Relaxed surfaces of WZr2Cd2 (I4/mmm)

Miller indices refer to the conventional cell with roughly a = 3.3 Å, c = 18.7 Å. A slab's termination, or an adsorbate's site, needn't be the most stable one. Unless it was free, the lattice is the bulk crystal's, which may come from another functional.

A (001) slab (2 Cd, 1 W and 2 Zr atoms), relaxed in RPBE:
5
Lattice="3.427 0 0 0 3.427 0 0 0 22.3521" pbc="T T F"
Cd 0 0 7.492
Zr 1.713 1.713 9.585
W 0 0 11.176
Zr 1.713 1.713 12.767
Cd 0 0 14.86

A (001) slab with H added as an adsorbate (8 Cd, 1 H, 4 W and 8 Zr atoms), relaxed in RPBE with the first 12 atoms held:
21
Lattice="6.8539 0 0 0 6.8539 0 0 0 22.3521" pbc="T T F"
Cd 0 0 6.242
Cd 3.427 0 6.242
Cd 0 3.427 6.242
Cd 3.427 3.427 6.242
Zr 1.713 1.713 8.335
Zr 5.14 1.713 8.335
Zr 1.713 5.14 8.335
Zr 5.14 5.14 8.335
W 0 0 9.926
W 3.427 0 9.926
W 0 3.427 9.926
W 3.427 3.427 9.926
Zr 1.746 5.14 11.49
Zr 5.108 5.14 11.49
Zr 1.633 1.713 11.573
Zr 5.221 1.713 11.573
H 0 1.713 12.892
Cd 3.427 0.025 13.599
Cd 3.427 3.402 13.599
Cd 0 3.657 13.674
Cd 0 6.624 13.674

A (001) slab with H added as an adsorbate (8 Cd, 1 H, 4 W and 8 Zr atoms), relaxed in RPBE with the first 12 atoms held:
21
Lattice="6.8539 0 0 0 6.8539 0 0 0 22.3521" pbc="T T F"
Cd 0 0 6.242
Cd 3.427 0 6.242
Cd 0 3.427 6.242
Cd 3.427 3.427 6.242
Zr 1.713 1.713 8.335
Zr 5.14 1.713 8.335
Zr 1.713 5.14 8.335
Zr 5.14 5.14 8.335
W 0 0 9.926
W 3.427 0 9.926
W 0 3.427 9.926
W 3.427 3.427 9.926
Zr 5.112 1.751 11.482
Zr 1.751 5.112 11.482
Zr 5.154 5.154 11.493
Zr 1.702 1.702 11.594
Cd 6.769 6.769 13.522
Cd 3.478 3.478 13.593
Cd 6.847 3.557 13.582
Cd 3.557 6.847 13.582
H 1.33 1.33 13.711

A (001) slab with H added as an adsorbate (8 Cd, 1 H, 4 W and 8 Zr atoms), relaxed in RPBE with the first 12 atoms held:
21
Lattice="6.8539 0 0 0 6.8539 0 0 0 22.3521" pbc="T T F"
Cd 0 0 6.242
Cd 3.427 0 6.242
Cd 0 3.427 6.242
Cd 3.427 3.427 6.242
Zr 1.713 1.713 8.335
Zr 5.14 1.713 8.335
Zr 1.713 5.14 8.335
Zr 5.14 5.14 8.335
W 0 0 9.926
W 3.427 0 9.926
W 0 3.427 9.926
W 3.427 3.427 9.926
Zr 5.14 1.713 11.476
Zr 1.713 5.14 11.476
Zr 5.14 5.14 11.503
Zr 1.713 1.713 11.582
Cd 3.472 3.472 13.567
Cd 6.809 3.472 13.567
Cd 3.472 6.809 13.567
Cd 6.809 6.809 13.567
H 1.713 1.713 13.743

A (001) slab with N added as an adsorbate (8 Cd, 1 N, 4 W and 8 Zr atoms), relaxed in RPBE with the first 12 atoms held:
21
Lattice="6.8539 0 0 0 6.8539 0 0 0 22.3521" pbc="T T F"
Cd 0 0 6.242
Cd 3.427 0 6.242
Cd 0 3.427 6.242
Cd 3.427 3.427 6.242
Zr 1.713 1.713 8.335
Zr 5.14 1.713 8.335
Zr 1.713 5.14 8.335
Zr 5.14 5.14 8.335
W 0 0 9.926
W 3.427 0 9.926
W 0 3.427 9.926
W 3.427 3.427 9.926
Zr 1.755 1.713 11.45
Zr 5.099 1.713 11.45
Zr 1.582 5.14 11.734
Zr 5.272 5.14 11.734
N 0 5.14 13.108
Cd 3.427 0.037 13.65
Cd 3.427 3.39 13.65
Cd 0 0.354 13.766
Cd 0 3.073 13.766

A (001) slab with N added as an adsorbate (8 Cd, 1 N, 4 W and 8 Zr atoms), relaxed in RPBE with the first 12 atoms held:
21
Lattice="6.8539 0 0 0 6.8539 0 0 0 22.3521" pbc="T T F"
Cd 0 0 6.242
Cd 3.427 0 6.242
Cd 0 3.427 6.242
Cd 3.427 3.427 6.242
Zr 1.713 1.713 8.335
Zr 5.14 1.713 8.335
Zr 1.713 5.14 8.335
Zr 5.14 5.14 8.335
W 0 0 9.926
W 3.427 0 9.926
W 0 3.427 9.926
W 3.427 3.427 9.926
Zr 5.14 1.713 11.468
Zr 1.713 5.14 11.468
Zr 1.713 1.713 11.556
Zr 5.14 5.14 11.582
N 1.713 1.713 13.62
Cd 3.463 3.463 13.64
Cd 6.818 3.463 13.64
Cd 3.463 6.818 13.64
Cd 6.818 6.818 13.64

A (001) slab (8 Cd, 4 W and 8 Zr atoms), relaxed in RPBE with the first 12 atoms held:
20
Lattice="6.8539 0 0 0 6.8539 0 0 0 22.3521" pbc="T T F"
Cd 0 0 6.242
Cd 3.427 0 6.242
Cd 0 3.427 6.242
Cd 3.427 3.427 6.242
Zr 1.713 1.713 8.335
Zr 5.14 1.713 8.335
Zr 1.713 5.14 8.335
Zr 5.14 5.14 8.335
W 0 0 9.926
W 3.427 0 9.926
W 0 3.427 9.926
W 3.427 3.427 9.926
Zr 1.712 1.713 11.51
Zr 5.142 1.713 11.51
Zr 1.715 5.14 11.507
Zr 5.139 5.14 11.507
Cd 3.427 0.005 13.62
Cd 0 3.43 13.616
Cd 3.427 3.422 13.62
Cd 0 6.851 13.616
